Relaxed surfaces of RhPtGe2 (Pmn21)

Miller indices refer to the conventional cell with roughly a = 3.5 Å, b = 5.7 Å, c = 6.3 Å. A slab's termination, or an adsorbate's site, needn't be the most stable one. Unless it was free, the lattice is the bulk crystal's, which may come from another functional.

A (101) slab (12 Ge, 6 Pt and 6 Rh atoms), relaxed in r2SCAN with the first 12 atoms held:
24
Lattice="5.5528 0 0 0 7.2213 0 0 0 22.697" pbc="T T F"
Ge 3.168 1.297 6.102
Ge 2.385 4.908 6.102
Rh 1.386 2.805 6.932
Rh 4.167 6.415 6.932
Pt 4.131 3.397 7.097
Pt 1.421 7.008 7.097
Ge 5.222 1.294 7.928
Ge 0.331 4.904 7.928
Ge 2.422 3.124 9.058
Ge 3.131 6.735 9.058
Rh 1.391 1.045 9.948
Rh 4.162 4.656 9.948
Pt 4.144 1.554 10.184
Pt 1.409 5.164 10.184
Ge 0.278 3.088 11.074
Ge 5.275 6.698 11.074
Ge 2.439 1.31 12.224
Ge 3.114 4.92 12.224
Rh 4.246 2.825 13.035
Rh 1.307 6.436 13.035
Pt 1.436 3.413 13.231
Pt 4.117 7.024 13.231
Ge 0.386 1.279 14.049
Ge 5.167 4.89 14.049
